Relaxed point defects in BaGeTeO6 (P312)

Each is one defect in a periodic cell, named by the atoms that it adds and removes. Nearby atoms may have rearranged, and its site needn't be the most stable one. Unless it was free, the lattice is the bulk crystal's, which may come from another functional.

O in place of one Ge atom (Ba8Ge7O49Te8, charge -4), loosely relaxed in r2SCAN:
72
Lattice="-5.1098 -8.8503 0 -10.2195 0 0 0 0 -11.6956" pbc="T T T"
Ba -12.707 -4.478 -11.635
Ba -7.554 -4.536 -11.614
Ba -5.202 -0.009 -11.637
Ba -5.107 -8.638 -11.53
O -4.65 -4.257 -10.371
O -6.826 -6.303 -10.064
O -9.75 -4.471 -10.006
O -6.705 -2.662 -10.043
O -1.545 -2.663 -9.973
O -4.095 -1.65 -9.985
O -9.336 -7.215 -9.895
O -9.22 -1.711 -9.915
O -11.911 -6.129 -9.777
O -7.045 -0.024 -9.812
O -1.942 -0.033 -9.848
O -14.322 -7.318 -9.721
Te -5.05 -3.052 -9.043
Te -10.224 -2.979 -8.863
Te -7.658 -7.336 -8.793
Ge -10.293 -5.966 -8.85
Ge -7.609 -1.539 -8.848
Ge -2.563 -1.459 -8.848
Te -12.868 -7.437 -8.625
O -3.434 -2.843 -7.948
O -8.762 -6.054 -7.817
O -5.542 -4.522 -7.828
O -10.861 -4.437 -7.787
O -8.599 -2.874 -7.839
O -6.023 -1.847 -7.845
O -3.289 -0.079 -7.801
O -11.125 -7.236 -7.729
O -11.187 -1.715 -7.749
O -8.108 -0.254 -7.6
O -6.483 -7.142 -7.387
O -13.608 -6.566 -7.162
O -5.186 -4.194 -6.452
Ba -5.032 -8.6 -6.044
Ba -7.611 -4.599 -6.037
Ba -2.644 -4.44 -5.995
Ba -5.214 -0.175 -6.024
O -9.251 -7.153 -4.061
O -9.617 -4.425 -4.053
O -11.805 -6.115 -4.004
O -6.647 -6.128 -4.01
O -6.656 -2.715 -4.038
O -1.573 -2.718 -4.014
O -9.214 -1.663 -4.021
O -4.088 -1.701 -4.015
O -7.062 -0.002 -4.005
O -1.936 -0.011 -4.012
O -4.144 -7.162 -3.945
O -4.421 -4.457 -3.92
Te -7.671 -7.377 -2.96
Ge -10.216 -5.885 -2.98
Te -10.2 -2.936 -2.957
Te -12.765 -7.382 -2.908
Ge -5.107 -5.899 -2.897
Te -5.083 -2.956 -2.934
Ge -7.643 -1.49 -2.944
Ge -2.525 -1.476 -2.924
O -8.666 -6.116 -1.897
O -10.794 -4.427 -1.889
O -5.714 -4.428 -1.856
O -8.606 -2.746 -1.886
O -6.079 -1.701 -1.865
O -3.154 -0.003 -1.866
O -11.178 -7.117 -1.847
O -6.118 -7.118 -1.832
O -13.778 -6.17 -1.786
O -3.511 -2.704 -1.838
O -11.177 -1.681 -1.849
O -8.205 -0.03 -1.822

O in place of one Ge atom (Ba8Ge7O49Te8, charge -1, atomic moments summing to 0.9 μB), loosely relaxed in r2SCAN:
72
Lattice="-5.1098 -8.8503 0 -10.2195 0 0 0 0 -11.6956" pbc="T T T"
Ba -12.737 -4.451 -11.676
Ba -0.043 -0.06 -11.677
Ba -10.308 -8.795 -11.611
Ba -7.541 -4.466 -11.617
O -4.776 -4.091 -10.33
O -4.129 -7.006 -10.012
O -6.386 -6.432 -10.027
O -6.827 -2.477 -9.975
O -12.431 -8.704 -9.92
O -8.986 -7.053 -9.913
O -11.679 -6.118 -9.879
O -4.158 -1.652 -9.887
O -9.57 -4.381 -9.83
O -1.605 -2.778 -9.807
O -9.368 -1.613 -9.75
O -1.901 -0.11 -9.726
O -5.126 -6.076 -9.466
Te -5.266 -2.921 -8.866
Ge -10.102 -5.91 -8.809
Ge -7.749 -1.365 -8.77
Te -12.724 -7.261 -8.675
Te -10.25 -2.959 -8.699
Ge -2.641 -1.561 -8.747
Te -7.583 -7.488 -8.606
O -5.958 -4.288 -7.886
O -11.013 -7.248 -7.805
O -3.653 -2.809 -7.777
O -6.143 -1.55 -7.793
O -8.622 -6.146 -7.676
O -10.742 -4.504 -7.666
O -3.293 -0.111 -7.691
O -13.345 -8.778 -7.64
O -13.53 -6.067 -7.583
O -8.68 -2.631 -7.628
O -1.128 -1.837 -7.569
O -6.231 -7.278 -7.413
Ba -7.531 -4.495 -5.915
Ba -2.565 -4.333 -5.885
Ba -10.184 -0.045 -5.84
Ba -5.179 -0.035 -5.839
O -9.243 -7.18 -3.971
O -4.15 -7.164 -3.969
O -6.682 -6.15 -3.964
O -11.781 -6.135 -4.003
O -9.599 -4.452 -3.993
O -4.546 -4.453 -4.017
O -11.748 -2.702 -3.989
O -6.67 -2.692 -3.997
O -4.08 -1.721 -4.005
O -7.095 -0.014 -3.973
O -9.198 -1.703 -3.945
O -1.944 -0.025 -3.947
Te -12.78 -7.372 -2.902
Te -7.668 -7.396 -2.873
Ge -10.21 -5.915 -2.922
Ge -5.121 -5.912 -2.908
Te -10.182 -2.975 -2.897
Te -5.093 -2.958 -2.921
Ge -7.643 -1.48 -2.873
Ge -2.529 -1.495 -2.894
O -11.203 -7.127 -1.822
O -6.092 -7.131 -1.785
O -8.667 -6.143 -1.804
O -3.556 -6.121 -1.825
O -10.792 -4.456 -1.836
O -5.691 -4.437 -1.843
O -3.506 -2.752 -1.846
O -8.609 -2.738 -1.788
O -11.202 -1.751 -1.794
O -6.067 -1.702 -1.818
O -8.22 -0.01 -1.787
O -3.13 -0.041 -1.783

O in place of one Ge atom (Ba8Ge7O49Te8, charge -3, atomic moments summing to 0.9 μB), loosely relaxed in r2SCAN:
72
Lattice="-5.1098 -8.8503 0 -10.2195 0 0 0 0 -11.6956" pbc="T T T"
Ba -10.328 -8.816 -11.672
Ba -5.088 -8.634 -11.554
Ba -12.734 -4.514 -11.638
Ba -7.548 -4.529 -11.634
O -4.636 -4.243 -10.289
O -6.855 -6.295 -10.071
O -9.687 -4.484 -9.952
O -6.701 -2.62 -10.04
O -4.043 -1.583 -9.994
O -9.317 -7.259 -9.855
O -11.765 -2.722 -9.915
O -9.23 -1.712 -9.89
O -14.278 -7.244 -9.801
O -11.853 -6.11 -9.777
O -1.876 -0.058 -9.815
O -7.046 -0.006 -9.802
Te -5.036 -2.932 -9.097
Te -7.621 -7.358 -8.788
Ge -10.257 -5.99 -8.828
Te -10.197 -3 -8.831
Ge -7.63 -1.499 -8.833
Ge -2.513 -1.474 -8.816
Te -12.875 -7.384 -8.645
O -3.494 -2.85 -7.927
O -8.754 -6.127 -7.761
O -5.824 -4.441 -7.85
O -8.567 -2.85 -7.807
O -6.011 -1.825 -7.837
O -3.229 -0.105 -7.765
O -11.143 -7.236 -7.719
O -10.785 -4.46 -7.728
O -11.182 -1.773 -7.692
O -8.144 -0.197 -7.617
O -6.419 -7.132 -7.418
O -13.609 -6.451 -7.218
O -5.227 -4.47 -6.64
Ba -5.059 -8.622 -6.019
Ba -12.752 -4.418 -5.965
Ba -5.158 -0.09 -5.982
Ba -7.801 -4.638 -5.929
O -9.243 -7.122 -4.066
O -6.661 -2.738 -4.065
O -4.144 -7.169 -3.977
O -11.8 -6.125 -4.015
O -6.657 -6.131 -4.021
O -4.446 -4.465 -3.984
O -9.662 -4.42 -4.038
O -1.572 -2.712 -4.001
O -9.219 -1.681 -4.029
O -4.089 -1.712 -4.039
O -7.061 -0.014 -4.024
O -1.954 -0.011 -4.02
Te -7.671 -7.381 -2.955
Ge -10.229 -5.885 -2.96
Te -5.081 -2.967 -2.962
Ge -7.645 -1.501 -2.964
Te -12.774 -7.395 -2.931
Ge -5.104 -5.91 -2.926
Te -10.209 -2.921 -2.93
Ge -2.537 -1.472 -2.926
O -11.193 -7.12 -1.858
O -8.671 -6.12 -1.89
O -10.797 -4.424 -1.867
O -5.694 -4.44 -1.878
O -8.604 -2.75 -1.882
O -3.514 -2.718 -1.856
O -6.081 -1.715 -1.891
O -3.171 -0.004 -1.869
O -6.113 -7.125 -1.847
O -13.777 -6.171 -1.819
O -0.971 -1.67 -1.837
O -8.206 -0.04 -1.841

O in place of one Ge atom (Ba8Ge7O49Te8, charge +1, atomic moments summing to 0.8 μB), loosely relaxed in r2SCAN:
72
Lattice="-5.1098 -8.8503 0 -10.2195 0 0 0 0 -11.6956" pbc="T T T"
O -6.872 -6.186 -10.032
O -2.067 -0.026 -9.96
O -14.304 -7.227 -9.918
O -9.711 -4.488 -9.881
O -4.368 -4.186 -9.865
O -1.601 -2.71 -9.865
O -9.198 -1.769 -9.913
O -7.025 -0.087 -9.854
O -9.498 -7.252 -9.805
O -11.88 -6.104 -9.803
O -6.662 -2.764 -9.755
O -4.119 -1.699 -9.833
Te -7.8 -7.327 -8.973
Te -12.807 -7.475 -8.842
Te -10.23 -2.973 -8.813
Ge -7.698 -1.532 -8.772
Ge -2.496 -1.43 -8.78
Ge -10.325 -5.893 -8.745
Te -5.092 -2.869 -8.657
O -5.019 -6.188 -8.147
O -8.054 -8.734 -7.687
O -8.713 -6.136 -7.739
O -10.847 -4.416 -7.685
O -8.66 -2.758 -7.708
O -11.157 -1.662 -7.746
O -8.322 -0.07 -7.74
O -11.385 -7.079 -7.61
O -5.955 -6.974 -7.573
O -3.512 -2.528 -7.599
O -6.141 -1.66 -7.604
O -3.799 -6.355 -7.455
O -5.563 -4.263 -7.437
Ba -10.137 -8.811 -5.841
Ba -7.741 -4.446 -5.815
Ba -2.565 -4.389 -5.816
Ba -10.201 -0.105 -5.782
O -14.333 -7.154 -4.038
O -9.218 -7.109 -4.025
O -11.76 -6.145 -4.028
O -6.65 -6.14 -4.032
O -4.508 -4.458 -4.024
O -9.662 -4.442 -4.021
O -6.677 -2.739 -4.03
O -1.562 -2.695 -4.033
O -9.204 -1.737 -4.029
O -4.108 -1.718 -4.027
O -7.062 -0.034 -4.04
O -1.993 -0.009 -4.032
Te -12.756 -7.399 -2.951
Te -7.65 -7.368 -2.929
Ge -10.209 -5.908 -2.925
Ge -5.089 -5.921 -2.947
Te -10.216 -2.958 -2.928
Te -5.1 -2.976 -2.949
Ge -7.648 -1.497 -2.949
Ge -2.555 -1.477 -2.938
O -6.065 -7.152 -1.868
O -11.186 -7.145 -1.852
O -13.757 -6.163 -1.861
O -5.665 -4.461 -1.859
O -8.639 -2.715 -1.858
O -3.53 -2.712 -1.856
O -6.108 -1.745 -1.857
O -0.998 -1.717 -1.852
O -8.221 -0.033 -1.862
O -3.115 -0.012 -1.85
O -8.648 -6.134 -1.838
O -10.785 -4.444 -1.845
Ba -12.731 -4.465 -0.065
Ba -5.098 -0.06 -0.087
Ba -5.128 -8.841 -0.042
Ba -7.628 -4.363 -0.015

Ba in place of one O atom (Ba9Ge8O47Te8, charge +2), loosely relaxed in r2SCAN:
72
Lattice="-5.1098 -8.8503 0 -10.2195 0 0 0 0 -11.6956" pbc="T T T"
Ba -7.614 -4.63 -11.661
O -14.011 -7.094 -10.201
O -4.489 -4.121 -10.185
O -6.263 -6.384 -10.021
O -11.643 -6.03 -9.946
O -1.694 -2.558 -9.873
O -7.347 -8.819 -9.814
O -9.213 -6.821 -9.825
O -9.661 -4.196 -9.82
O -6.877 -2.746 -9.809
O -4.373 -1.559 -9.802
O -6.917 -0.074 -9.824
O -9.358 -1.437 -9.73
Ge -4.808 -5.653 -9.346
Te -12.555 -7.339 -8.924
Te -5.24 -2.916 -8.809
Te -10.389 -2.802 -8.751
Ge -2.807 -1.397 -8.779
Ge -10.264 -5.638 -8.732
Ge -7.705 -1.467 -8.721
Te -7.936 -7.23 -8.52
Ba -5.272 -8.329 -8.35
O -3.599 -6.134 -7.981
O -5.682 -4.591 -7.991
O -3.651 -2.758 -7.757
O -11.183 -6.975 -7.694
O -11.045 -4.265 -7.741
O -3.491 -0.004 -7.655
O -13.146 -8.752 -7.65
O -8.863 -2.509 -7.585
O -6.258 -1.88 -7.563
O -1.227 -1.62 -7.614
O -8.905 -5.851 -7.51
Ba -2.616 -4.476 -5.825
Ba -7.577 -4.245 -5.809
Ba -5.301 -0.045 -5.766
Ba -9.964 -0.347 -5.343
O -9.231 -7.309 -3.996
O -4.157 -7.101 -4.029
O -11.772 -6.234 -4.024
O -6.698 -6.13 -4.039
O -9.564 -4.607 -3.982
O -4.547 -4.414 -4.028
O -11.645 -2.774 -4.032
O -6.589 -2.639 -3.963
O -4.007 -1.719 -4.01
O -7.258 -0.071 -3.996
O -1.863 -0.058 -4.009
O -9.042 -2.01 -3.949
Te -7.626 -7.428 -2.956
Te -12.828 -7.406 -2.896
Ge -10.21 -6.066 -2.948
Ge -5.126 -5.851 -2.946
Te -10.122 -3.147 -2.861
Te -5.037 -2.92 -2.894
Ge -2.442 -1.555 -2.948
Ge -7.602 -1.534 -2.773
O -6.073 -7.083 -1.87
O -3.559 -6.113 -1.858
O -3.443 -2.748 -1.852
O -11.234 -7.241 -1.847
O -8.686 -6.298 -1.813
O -10.731 -4.606 -1.817
O -5.674 -4.401 -1.841
O -11.125 -1.864 -1.832
O -6.007 -1.653 -1.783
O -8.337 -0.057 -1.819
O -2.932 -0.092 -1.82
O -8.568 -2.827 -1.739
Ba -5.331 -8.847 -0.136
Ba -12.632 -4.391 -0.101
Ba -10.02 -8.715 -0.024

Ba in place of one O atom (Ba9Ge8O47Te8, charge +4), loosely relaxed in r2SCAN:
72
Lattice="-5.1098 -8.8503 0 -10.2195 0 0 0 0 -11.6956" pbc="T T T"
O -9.464 -6.822 -10.243
O -4.664 -4.098 -10.122
O -7.272 -8.81 -9.99
O -4.073 -6.981 -9.955
O -11.849 -5.854 -9.854
O -9.659 -4.153 -9.866
O -12.194 -8.753 -9.847
O -6.893 -2.571 -9.82
O -1.671 -2.593 -9.835
O -4.309 -1.462 -9.771
O -6.537 -6.343 -9.557
O -9.447 -1.279 -9.613
Te -8.115 -7.337 -9.124
Ge -4.867 -5.519 -9.082
Te -12.661 -7.227 -8.831
Ge -10.313 -5.59 -8.831
Te -5.293 -2.765 -8.776
Ge -2.726 -1.472 -8.79
Te -10.316 -2.765 -8.726
Ge -7.756 -1.314 -8.705
Ba -5.467 -8.153 -7.901
O -8.677 -5.989 -7.936
O -5.74 -4.414 -7.862
O -8.275 -8.654 -7.765
O -11.099 -6.978 -7.783
O -3.608 -5.999 -7.794
O -10.836 -4.266 -7.66
O -3.687 -2.655 -7.713
O -13.27 -8.629 -7.612
O -8.789 -2.475 -7.587
O -6.252 -1.635 -7.603
O -1.212 -1.62 -7.603
Ba -12.736 -4.394 -5.752
Ba -7.716 -4.354 -5.756
Ba -5.148 -0.03 -5.742
Ba -9.927 -0.535 -5.185
O -11.772 -6.304 -4.053
O -3.954 -1.804 -4.065
O -7.195 -0.182 -4.068
O -9.199 -7.284 -3.996
O -14.379 -7.231 -4.015
O -6.66 -6.142 -3.991
O -9.647 -4.655 -3.967
O -4.42 -4.551 -4.004
O -6.508 -2.795 -4.025
O -11.581 -2.717 -4.039
O -8.927 -2.232 -3.986
O -1.881 -0.039 -4.014
Te -12.786 -7.514 -2.955
Te -4.955 -3.035 -2.958
Ge -2.423 -1.531 -2.95
Te -7.624 -7.424 -2.915
Ge -10.223 -6.098 -2.929
Ge -5.078 -5.958 -2.918
Ge -7.535 -1.667 -2.858
Te -10.128 -3.186 -2.822
O -11.21 -7.31 -1.886
O -3.402 -2.743 -1.878
O -8.227 -0.191 -1.88
O -6.079 -7.126 -1.809
O -13.751 -6.297 -1.83
O -8.683 -6.268 -1.803
O -10.795 -4.63 -1.799
O -5.54 -4.478 -1.817
O -11.083 -1.827 -1.847
O -5.99 -1.823 -1.846
O -2.987 -0.102 -1.832
O -8.567 -2.869 -1.721
Ba -2.562 -4.432 -0.158
Ba -5.096 -0.092 -0.19
Ba -10.19 -0.036 -0.185
Ba -7.548 -4.536 -0.063

Ba in place of one O atom (Ba9Ge8O47Te8, charge +3, atomic moments summing to 0.8 μB), loosely relaxed in r2SCAN:
72
Lattice="-5.1098 -8.8503 0 -10.2195 0 0 0 0 -11.6956" pbc="T T T"
O -4.577 -4.129 -10.151
O -14.162 -7.055 -10.06
O -9.332 -6.84 -10.025
O -7.31 -8.831 -9.897
O -11.763 -5.946 -9.907
O -9.677 -4.162 -9.868
O -1.695 -2.573 -9.852
O -12.102 -8.843 -9.82
O -6.401 -6.316 -9.829
O -6.896 -2.67 -9.806
O -4.354 -1.532 -9.795
O -9.41 -1.34 -9.654
Ge -4.841 -5.599 -9.197
Te -12.602 -7.285 -8.865
Te -7.986 -7.275 -8.837
Ge -10.287 -5.614 -8.808
Te -5.273 -2.855 -8.792
Ge -2.783 -1.439 -8.784
Te -10.362 -2.784 -8.742
Ge -7.728 -1.395 -8.705
Ba -5.366 -8.267 -8.072
O -3.597 -6.07 -7.871
O -5.706 -4.514 -7.914
O -8.761 -5.861 -7.754
O -8.477 -8.797 -7.703
O -11.123 -6.969 -7.736
O -10.94 -4.272 -7.709
O -3.676 -2.726 -7.737
O -13.193 -8.692 -7.614
O -8.834 -2.495 -7.586
O -6.256 -1.774 -7.574
O -1.234 -1.642 -7.601
Ba -2.565 -4.429 -5.798
Ba -7.644 -4.293 -5.789
Ba -5.224 -0.03 -5.763
Ba -9.936 -0.454 -5.211
O -9.215 -7.305 -3.987
O -4.164 -7.157 -4.021
O -11.773 -6.269 -4.042
O -6.684 -6.124 -4.009
O -9.604 -4.645 -3.98
O -4.48 -4.475 -4.017
O -11.611 -2.74 -4.049
O -6.536 -2.705 -4.003
O -8.966 -2.147 -3.986
O -3.974 -1.751 -4.042
O -7.232 -0.12 -4.04
O -1.866 -0.039 -4.007
Ge -2.426 -1.537 -2.955
Te -12.813 -7.455 -2.928
Te -7.622 -7.42 -2.927
Ge -10.22 -6.086 -2.937
Ge -5.102 -5.892 -2.93
Te -10.122 -3.173 -2.856
Te -4.991 -2.967 -2.93
Ge -7.565 -1.597 -2.825
O -11.229 -7.279 -1.866
O -3.418 -2.738 -1.868
O -11.096 -1.849 -1.853
O -8.294 -0.124 -1.859
O -6.074 -7.089 -1.831
O -8.693 -6.288 -1.799
O -13.763 -6.196 -1.844
O -10.766 -4.615 -1.813
O -5.605 -4.424 -1.829
O -5.995 -1.72 -1.821
O -2.944 -0.097 -1.82
O -8.566 -2.843 -1.741
Ba -0.11 -0.027 -0.155
Ba -10.107 -8.827 -0.113
Ba -12.701 -4.395 -0.127
Ba -7.591 -4.567 -0.027

Ba in place of one O atom (Ba9Ge8O47Te8, charge +1, atomic moments summing to 0.9 μB), loosely relaxed in r2SCAN:
72
Lattice="-5.1098 -8.8503 0 -10.2195 0 0 0 0 -11.6956" pbc="T T T"
Ba -10.048 -8.676 -11.676
Ba -7.605 -4.584 -11.631
O -14.099 -6.803 -10.438
O -4.576 -4.058 -10.226
O -11.537 -6.106 -10.011
O -6.397 -6.307 -9.922
O -1.671 -2.569 -9.89
O -7.273 -8.816 -9.791
O -9.133 -6.874 -9.778
O -9.646 -4.226 -9.843
O -6.88 -2.73 -9.75
O -4.336 -1.525 -9.789
O -6.879 -0.156 -9.771
O -9.321 -1.474 -9.72
Ge -4.848 -5.606 -9.381
Te -12.557 -7.328 -8.954
Te -5.219 -2.885 -8.801
Te -10.365 -2.828 -8.769
Ge -2.76 -1.39 -8.771
Ge -10.213 -5.683 -8.746
Ge -7.683 -1.475 -8.611
Te -7.841 -7.244 -8.468
Ba -5.122 -8.311 -8.444
O -3.687 -6.02 -7.986
O -5.697 -4.536 -7.991
O -11.043 -4.297 -7.784
O -3.594 -2.776 -7.787
O -11.174 -6.949 -7.695
O -8.852 -2.619 -7.584
O -1.164 -1.602 -7.634
O -3.472 -0.03 -7.643
O -8.849 -5.843 -7.512
O -6.195 -1.91 -7.498
O -8.012 -0.072 -7.42
Ba -2.635 -4.513 -5.883
Ba -10.467 -8.839 -5.819
Ba -7.53 -4.247 -5.837
Ba -10.009 -0.38 -5.409
O -9.246 -7.299 -3.992
O -4.174 -7.134 -4.042
O -11.778 -6.244 -4.045
O -6.714 -6.133 -4.033
O -9.574 -4.594 -3.982
O -4.561 -4.42 -4.04
O -11.675 -2.771 -4.041
O -4.046 -1.71 -4.001
O -7.24 -0.088 -3.979
O -1.89 -0.056 -4.004
O -6.619 -2.667 -3.934
O -9.07 -1.98 -3.935
Ge -5.135 -5.866 -2.961
Ge -2.471 -1.55 -2.95
Te -12.834 -7.415 -2.914
Te -7.647 -7.427 -2.945
Ge -10.224 -6.052 -2.95
Te -10.151 -3.135 -2.868
Te -5.049 -2.932 -2.886
Ge -7.616 -1.54 -2.762
O -11.246 -7.23 -1.853
O -6.081 -7.098 -1.872
O -3.563 -6.113 -1.896
O -3.445 -2.767 -1.855
O -8.696 -6.275 -1.809
O -10.777 -4.593 -1.83
O -5.675 -4.422 -1.842
O -11.144 -1.84 -1.848
O -6.022 -1.673 -1.761
O -8.331 -0.053 -1.808
O -2.971 -0.089 -1.813
O -8.601 -2.822 -1.734
Ba -5.32 -8.848 -0.142
Ba -12.69 -4.477 -0.062

Te in place of one O atom (Ba8Ge8O47Te9, charge +2), loosely relaxed in r2SCAN:
72
Lattice="-5.1098 -8.8503 0 -10.2195 0 0 0 0 -11.6956" pbc="T T T"
O -14.122 -6.975 -10.215
O -4.526 -4.14 -10.11
O -11.589 -6.19 -10.013
O -9.317 -1.647 -9.964
O -7.042 -0.05 -9.958
O -9.673 -4.349 -9.93
O -6.759 -2.706 -9.886
O -1.713 -2.611 -9.894
O -9.035 -7.034 -9.801
O -6.448 -6.23 -9.752
O -4.201 -1.466 -9.741
O -6.989 -8.778 -9.624
Ge -4.802 -5.688 -9.232
Te -12.664 -7.366 -8.946
Te -10.337 -2.884 -8.883
Ge -7.769 -1.429 -8.892
Ge -10.171 -5.831 -8.819
Te -5.179 -2.809 -8.81
Ge -2.618 -1.389 -8.684
Te -7.611 -7.288 -8.541
O -13.693 -6.018 -7.999
O -13.453 -8.747 -7.873
O -5.59 -4.541 -7.908
O -11.177 -7.117 -7.77
O -10.849 -4.383 -7.774
O -8.797 -2.535 -7.777
O -3.639 -2.676 -7.678
O -6.271 -1.731 -7.675
O -1.088 -1.736 -7.658
O -8.712 -5.953 -7.643
O -8.276 -8.801 -7.528
Te -5.948 -6.018 -6.208
Ba -12.74 -4.462 -5.857
Ba -8.205 -3.917 -5.815
Ba -10.047 -0.339 -5.791
Ba -5.216 -0.06 -5.82
O -6.661 -6.242 -4.107
O -14.41 -7.274 -3.96
O -9.269 -7.258 -4.028
O -11.825 -6.255 -4.007
O -9.731 -4.57 -3.953
O -4.507 -4.54 -4.009
O -11.744 -2.801 -3.996
O -6.672 -2.78 -3.987
O -4.088 -1.798 -4.041
O -7.163 -0.132 -3.995
O -1.928 -0.111 -4.038
O -9.183 -1.9 -3.947
Te -7.689 -7.503 -2.972
Ge -2.534 -1.584 -2.952
Te -12.819 -7.494 -2.903
Ge -10.262 -6.045 -2.918
Ge -5.087 -5.97 -2.893
Te -5.091 -3.024 -2.933
Te -10.222 -3.077 -2.824
Ge -7.641 -1.58 -2.832
O -6.146 -7.152 -1.88
O -8.683 -6.274 -1.865
O -5.705 -4.511 -1.864
O -3.506 -2.816 -1.872
O -3.09 -0.127 -1.858
O -11.235 -7.246 -1.837
O -13.784 -6.225 -1.814
O -10.76 -4.577 -1.77
O -8.623 -2.836 -1.777
O -11.225 -1.825 -1.791
O -6.058 -1.773 -1.817
O -8.269 -0.122 -1.792
Ba -12.689 -4.469 -0.067
Ba -10.144 -8.784 -0.029
Ba -5.228 -8.845 -0.034
Ba -7.659 -4.568 -0.004

Te in place of one O atom (Ba8Ge8O47Te9, charge +4), loosely relaxed in r2SCAN:
72
Lattice="-5.1098 -8.8503 0 -10.2195 0 0 0 0 -11.6956" pbc="T T T"
O -4.663 -4.245 -10.138
O -4.192 -7.025 -10.026
O -11.933 -6.147 -9.957
O -9.784 -4.491 -9.988
O -1.688 -2.747 -9.957
O -6.793 -2.6 -9.995
O -9.339 -1.703 -10.006
O -12.292 -8.817 -9.929
O -4.203 -1.553 -9.862
O -1.971 -0.032 -9.753
O -6.661 -6.303 -9.633
O -9.255 -7.027 -9.392
Ge -5.038 -5.649 -9.084
Ge -10.534 -5.831 -8.871
Te -10.291 -2.961 -8.944
Te -5.253 -2.825 -8.889
Ge -7.796 -1.431 -8.91
Te -12.936 -7.397 -8.845
Ge -2.649 -1.588 -8.81
Te -7.662 -7.527 -8.582
O -5.836 -4.386 -7.939
O -13.601 -8.845 -7.815
O -3.779 -6.108 -7.79
O -3.667 -2.8 -7.799
O -8.754 -2.66 -7.833
O -1.126 -1.882 -7.763
O -6.268 -1.657 -7.758
O -11.407 -7.053 -7.706
O -10.694 -4.462 -7.699
O -3.125 -0.159 -7.573
O -7.458 -6.502 -7.034
Ba -7.78 -4.025 -5.867
Te -5.538 -6.505 -5.769
Ba -2.53 -4.347 -5.848
Ba -10.212 -0.803 -5.824
Ba -5.21 -0.049 -5.832
O -6.701 -6.091 -4.19
O -9.241 -7.237 -4.054
O -4.257 -7.011 -4.084
O -11.807 -6.195 -4.093
O -7.197 -0.07 -4.093
O -9.641 -4.523 -4.045
O -11.672 -2.693 -4.047
O -6.575 -2.69 -3.977
O -9.074 -1.929 -3.983
O -4.008 -1.67 -4.019
O -1.84 -0.004 -4.017
O -4.419 -4.393 -3.904
Te -12.762 -7.44 -2.993
Te -7.671 -7.419 -2.974
Ge -10.222 -5.982 -3.002
Te -10.155 -3.069 -2.874
Te -5.014 -2.862 -2.891
Ge -7.621 -1.534 -2.862
Ge -2.44 -1.484 -2.936
Ge -5.024 -5.776 -2.79
O -11.189 -7.223 -1.939
O -6.105 -6.997 -1.926
O -13.725 -6.228 -1.855
O -8.652 -6.161 -1.917
O -10.785 -4.552 -1.862
O -8.293 -0.042 -1.904
O -5.599 -4.345 -1.76
O -8.58 -2.792 -1.785
O -3.452 -2.639 -1.823
O -11.137 -1.79 -1.835
O -6.047 -1.628 -1.825
O -2.996 -0.018 -1.819
Ba -5.187 -8.83 -0.121
Ba -12.765 -4.412 -0.138
Ba -10.21 -8.767 -0.046
Ba -7.63 -4.495 -0.031

Te in place of one O atom (Ba8Ge8O47Te9, charge +6), loosely relaxed in r2SCAN:
72
Lattice="-5.1098 -8.8503 0 -10.2195 0 0 0 0 -11.6956" pbc="T T T"
Ba -5.205 -0.074 -11.642
O -9.756 -4.526 -10.071
O -9.248 -1.728 -9.99
O -1.987 -0.223 -9.963
O -12.004 -6.141 -9.899
O -11.857 -2.875 -9.896
O -6.736 -2.676 -9.876
O -12.295 -8.798 -9.832
O -6.757 -6.238 -9.84
O -4.687 -4.466 -9.815
O -4.166 -1.778 -9.839
O -4.299 -7.177 -9.7
O -9.255 -7.139 -9.428
Ge -10.481 -5.878 -8.966
Te -10.191 -3.001 -8.96
Te -7.538 -7.656 -8.863
Ge -2.619 -1.706 -8.794
Ge -7.703 -1.436 -8.824
Te -12.917 -7.386 -8.681
Ge -5.225 -5.872 -8.747
Te -5.218 -2.96 -8.734
O -8.692 -2.658 -7.815
O -11.315 -7.013 -7.681
O -10.41 -4.549 -7.728
O -3.623 -2.833 -7.666
O -11.282 -1.961 -7.741
O -6.192 -1.707 -7.678
O -3.057 -0.145 -7.686
O -6.267 -7.111 -7.564
O -5.871 -4.474 -7.614
O -8.327 -0.03 -7.633
O -3.7 -6.1 -7.543
Ba -12.295 -4.234 -5.969
Ba -8.062 -4.091 -5.868
Ba -10.355 -0.442 -5.917
Ba -5.201 -0.002 -5.944
Te -5.14 -5.83 -5.463
O -4.421 -4.395 -4.476
O -9.316 -7.013 -4.116
O -4.334 -7.04 -4.091
O -6.572 -5.912 -4.062
O -9.855 -4.391 -4.073
O -6.655 -2.734 -4.101
O -1.531 -2.511 -4.103
O -9.176 -1.809 -4.077
O -4.099 -1.62 -4.124
O -7.149 -0.03 -4.094
O -7.103 -8.705 -4.037
O -11.924 -6.109 -4.016
Ge -10.325 -5.814 -2.954
Te -5.084 -2.824 -3.049
Ge -7.691 -1.523 -2.976
Ge -2.549 -1.401 -2.994
Te -12.702 -7.449 -2.937
Te -7.878 -7.377 -2.937
Te -10.276 -2.903 -2.899
Ge -5.187 -6.018 -2.631
O -5.557 -4.382 -1.999
O -3.498 -2.741 -2.02
O -11.172 -7.146 -1.878
O -8.728 -6.023 -1.924
O -10.905 -4.386 -1.86
O -8.669 -2.715 -1.864
O -6.115 -1.706 -1.916
O -1.033 -1.612 -1.871
O -8.271 -0.051 -1.92
O -3.302 -0.016 -1.914
O -6.313 -7.116 -1.799
O -13.818 -6.303 -1.823
Ba -2.692 -4.382 -0.054
Ba -7.633 -4.363 -0.036
Ba -10.144 0.001 -0.036
